Relaxed crystal structures

Rh2VSn (I4/mmm), relaxed in r2SCAN:
{"group": "I4/mmm", "cell": {"a": 4.128, "c": 7.169}, "sites": [["Rh", "4d", 0, 0.5, 0.25], ["V", "2a", 0, 0, 0], ["Sn", "2b", 0, 0, 0.5]]}

CsVTe2 (C2/c), relaxed in r2SCAN:
{"group": "C2/c", "cell": {"a": 8.265, "b": 13.693, "c": 6.392, "beta": 113.28}, "sites": [["Cs", "4e", 0, 0.1409, 0.25], ["V", "4e", 0, 0.4966, 0.25], ["Te", "8f", 0.191, 0.3904, 0.0958]]}

NiVTe2 (Pmna), relaxed in r2SCAN:
{"group": "Pmna", "cell": {"a": 7.883, "b": 7.585, "c": 6.181}, "sites": [["Ni", "4h", 0, 0.1152, 0.1509], ["V", "4e", 0.2871, 0, 0], ["Te", "4g", 0.25, 0.3013, 0.25], ["Te", "4h", 0, 0.2038, 0.7534]]}

VMoAs2 (Pmc21), relaxed in r2SCAN:
{"group": "Pmc2_1", "cell": {"a": 3.388, "b": 6.376, "c": 5.914}, "sites": [["V", "2a", 0, 0.0604, 0], ["Mo", "2b", 0.5, 0.4389, 0.0154], ["As", "2a", 0, 0.3171, 0.3106], ["As", "2b", 0.5, 0.1767, 0.702]]}

VFeAs2 (Pmc21), relaxed in r2SCAN:
{"group": "Pmc2_1", "cell": {"a": 3.41, "b": 6.167, "c": 5.892}, "sites": [["V", "2a", 0, 0.0399, 0], ["Fe", "2b", 0.5, 0.4555, 0.0061], ["As", "2a", 0, 0.3349, 0.2889], ["As", "2b", 0.5, 0.1748, 0.7211]]}
